Relaxed surfaces of YSi2 (I41/amd)

Miller indices refer to the conventional cell with roughly a = 4.0 Å, c = 14.6 Å. A slab's termination, or an adsorbate's site, needn't be the most stable one. Unless it was free, the lattice is the bulk crystal's, which may come from another functional.

A (105) slab (16 Si and 8 Y atoms), relaxed in r2SCAN:
24
Lattice="4.0098 0 0 -2.0049 12.3202 0 0 0 23.2758" pbc="T T F"
Si 1.002 9.734 7.638
Si 1.002 5.28 8.016
Si 1.004 2.875 8.13
Y -1.003 7.519 8.154
Si -1.003 10.649 8.508
Y 3.007 0.567 8.562
Si 1.002 6.392 10.077
Si 1.002 1.855 10.241
Y 3.008 4.134 10.163
Si -1.001 11.796 10.594
Y 1 9.472 10.786
Si -1.002 7.141 11.02
Si 1.002 2.989 12.255
Y 3.01 0.658 12.49
Si -1.004 10.654 12.682
Si -1.002 8.275 13.035
Y 1.002 5.996 13.112
Si 3.007 3.738 13.199
Y 1.003 9.562 14.713
Si -1.002 11.801 14.768
Y 1.003 2.611 15.122
Si -1.004 7.254 15.146
Si 3.007 4.85 15.259
Si 3.008 0.396 15.638

A (105) slab with O added as an adsorbate (1 O, 32 Si and 16 Y atoms), relaxed in r2SCAN with the first 24 atoms held:
49
Lattice="8.0195 0 0 -2.0049 12.3202 0 0 0 23.2758" pbc="T T F"
Si 1.002 9.734 6.388
Si 5.012 9.734 6.388
Si 1.002 5.28 6.766
Si 5.012 5.28 6.766
Si 1.004 2.875 6.88
Si 5.014 2.875 6.88
Y -1.003 7.519 6.904
Y 3.007 7.519 6.904
Y 3.007 0.567 7.312
Y 7.017 0.567 7.312
Si -1.003 10.649 7.258
Si 3.007 10.649 7.258
Si 1.002 6.392 8.827
Si 5.012 6.392 8.827
Y 3.008 4.134 8.913
Y 7.018 4.134 8.913
Si 1.002 1.855 8.991
Si 5.012 1.855 8.991
Si -1.001 11.796 9.344
Si 3.009 11.796 9.344
Y 1 9.472 9.536
Y 5.01 9.472 9.536
Si -1.002 7.141 9.77
Si 3.007 7.141 9.77
Si 1.006 2.982 11.007
Si 5.006 2.987 11.003
Y 3.006 0.678 11.24
Y 7.019 0.679 11.243
Si -1.005 10.69 11.42
Si 3.006 10.658 11.473
Y 0.999 5.997 11.841
Y 5.013 5.99 11.846
Si -1.006 8.273 11.78
Si 3.003 8.277 11.777
Si 7.018 3.745 11.92
Si 3.005 3.761 11.937
Y 0.929 9.544 13.575
Y 5.08 9.536 13.58
Si 3.007 11.781 13.585
Si -1.005 11.91 13.601
Y 1.007 2.636 13.891
Y 5.007 2.647 13.872
Si -1.001 7.176 13.874
Si 3.005 7.284 13.895
Si 7.027 4.834 13.992
Si 2.995 4.889 13.992
Si 3.052 0.537 14.337
Si 6.968 0.542 14.336
O -1.006 10.411 14.367

A (105) slab with O added as an adsorbate (1 O, 32 Si and 16 Y atoms), relaxed in r2SCAN with the first 24 atoms held:
49
Lattice="8.0195 0 0 -2.0049 12.3202 0 0 0 23.2758" pbc="T T F"
Si 1.002 9.734 6.388
Si 5.012 9.734 6.388
Si 1.002 5.28 6.766
Si 5.012 5.28 6.766
Si 1.004 2.875 6.88
Si 5.014 2.875 6.88
Y -1.003 7.519 6.904
Y 3.007 7.519 6.904
Y 3.007 0.567 7.312
Y 7.017 0.567 7.312
Si -1.003 10.649 7.258
Si 3.007 10.649 7.258
Si 1.002 6.392 8.827
Si 5.012 6.392 8.827
Y 3.008 4.134 8.913
Y 7.018 4.134 8.913
Si 1.002 1.855 8.991
Si 5.012 1.855 8.991
Si -1.001 11.796 9.344
Si 3.009 11.796 9.344
Y 1 9.472 9.536
Y 5.01 9.472 9.536
Si -1.002 7.141 9.77
Si 3.007 7.141 9.77
Si 0.994 2.998 11.005
Si 5.019 2.996 11.006
Y 3.007 0.631 11.217
Y 7.016 0.687 11.228
Si -0.999 10.626 11.407
Si 3 10.631 11.413
Si -1.008 8.257 11.799
Si 3.01 8.273 11.781
Y 0.992 5.99 11.861
Y 5.021 5.994 11.867
Si 3.007 3.697 11.985
Si 7.017 3.708 11.989
Y 5.017 9.586 13.446
Si -1.021 11.874 13.385
Si 3.025 11.878 13.385
Y 0.992 9.548 13.481
Si -1 7.229 13.904
Si 3.009 7.297 13.901
Y 1.132 2.592 13.979
Y 4.88 2.593 13.981
Si 7.015 4.801 14.045
Si 3 4.932 13.988
Si 7.016 0.369 14.372
Si 1.001 12.302 14.674
O 3.008 1.624 14.983
